Relaxed structures: Immm Nb3B4(001) on Cmmm Ta5B6(010)

1 cell of Nb3B4(001) on 1 of Ta5B6(010), with [100] along [100]; the film is strained by +0.0% and −0.5% in the plane and +0.2% along its normal. The learned potential PET-MAD placed the film on the substrate, for up to three pairs of terminations. DFT then relaxed up to 6 Å on each side of the interface, with the rest of the substrate held and the rest of the film rigid, and the same atoms of each slab alone.

The interface (20 B, 6 Nb and 10 Ta atoms), relaxed in r2SCAN+rVV10:
36
Lattice="3.14 0 0 0 3.2814 0 0 0 50.4" pbc="T T F"
B 0.003 1.637 7.535
Ta 1.573 3.278 7.913
Ta 0.001 1.637 9.814
B 1.57 3.279 10.494
B 0 3.279 11.574
Ta 1.57 1.639 12.293
Ta 0 0 14.096
B 1.57 1.641 14.814
B 0 1.641 15.787
Ta 1.57 0 16.682
B 0 1.641 17.578
B 1.57 1.641 18.551
Ta 0 0 19.269
Ta 1.57 1.641 21.074
B 0 0 21.803
B 1.57 0 22.862
Ta 0 1.641 23.592
Ta 1.57 0 25.394
B 0 1.641 26.143
B 1.57 1.641 27.13
Ta 0 0.001 27.999
B 1.57 1.641 28.864
Nb 0 1.642 30.62
B 1.57 0.001 31.53
B 0 0.001 32.375
Nb 1.57 1.642 33.32
B 0 0.001 34.225
B 1.57 0.001 35.183
Nb 0 1.642 35.939
Nb 1.57 0.001 37.772
B 3.139 1.642 38.507
B 1.567 1.641 39.46
Nb 3.137 0 40.361
B 1.568 1.64 41.265
B 3.138 1.638 42.207
Nb 1.568 0 42.916

The strained slab of Immm Nb3B4(001) alone (8 B and 6 Nb atoms), relaxed in r2SCAN+rVV10:
14
Lattice="3.14 0 0 0 3.2814 0 0 0 25.6" pbc="T T F"
Nb 0.001 1.644 6.705
B 1.571 0.003 7.416
B 0.001 0.003 8.32
Nb 1.571 1.644 9.264
B 0.001 0.003 10.174
B 1.571 0.003 11.128
Nb 0.001 1.644 11.883
Nb 1.571 0.003 13.716
B 0 1.644 14.45
B 1.568 1.643 15.404
Nb 3.138 0.002 16.305
B 1.569 1.642 17.209
B 3.14 1.64 18.151
Nb 1.57 0.002 18.859

The interface (20 B, 6 Nb and 10 Ta atoms), relaxed in r2SCAN+rVV10:
36
Lattice="3.14 0 0 0 3.2814 0 0 0 50.4" pbc="T T F"
B 0.005 3.28 7.648
Ta 1.575 1.639 8.027
Ta 0.002 3.281 9.925
B 1.571 1.64 10.583
B 0 1.64 11.593
Ta 1.57 0 12.472
B 0 1.641 13.367
B 1.57 1.641 14.34
Ta 0 0 15.059
Ta 1.57 1.641 16.863
B 0 0 17.593
B 1.57 0 18.652
Ta 0 1.641 19.381
Ta 1.57 0 21.186
B 0 1.641 21.905
B 1.57 1.641 22.877
Ta 0.001 0 23.765
B 1.571 1.641 24.677
B 0.002 1.641 25.678
Ta 1.572 0.001 26.343
B 1.574 0.002 28.517
Ta 0.004 1.643 28.464
Nb 1.577 0.003 30.679
B 0.007 1.644 31.391
B 1.577 1.644 32.364
Nb 0.007 0.004 33.281
B 1.577 1.644 34.184
B 0.007 1.645 35.135
Nb 1.577 0.004 35.89
Nb 0.007 1.645 37.723
B 1.576 0.004 38.457
B 0.005 0.003 39.411
Nb 1.575 1.644 40.312
B 0.005 0.002 41.216
B 1.576 0 42.158
Nb 0.006 1.644 42.866

The interface (20 B, 6 Nb and 10 Ta atoms), relaxed in r2SCAN+rVV10:
36
Lattice="3.14 0 0 0 3.2814 0 0 0 50.4" pbc="T T F"
B 1.571 1.64 7.483
Ta 3.139 3.278 8.224
B 1.568 1.637 9.198
B 3.137 1.639 10.153
Ta 1.569 3.28 10.877
Ta 0 1.641 12.689
B 1.57 0 13.418
B 0 0 14.477
Ta 1.57 1.641 15.207
Ta 0 0 17.012
B 1.57 1.641 17.73
B 0 1.641 18.703
Ta 1.57 0 19.598
B 0 1.641 20.493
B 1.57 1.641 21.466
Ta 0 0 22.185
Ta 1.57 1.641 23.996
B 0 0.001 24.71
B 1.571 0.001 25.832
Ta 0.001 1.642 26.475
Ta 1.571 0.002 28.571
B 0.001 1.643 28.653
Nb 0.002 1.644 30.811
B 1.572 0.004 31.53
B 0.002 0.004 32.499
Nb 1.572 1.645 33.413
B 0.002 0.004 34.317
B 1.573 0.004 35.269
Nb 0.003 1.645 36.022
Nb 1.573 0.004 37.855
B 0.001 1.645 38.59
B 1.57 1.644 39.543
Nb 3.14 0.003 40.444
B 1.57 1.643 41.349
B 0.001 1.641 42.291
Nb 1.571 0.003 42.998
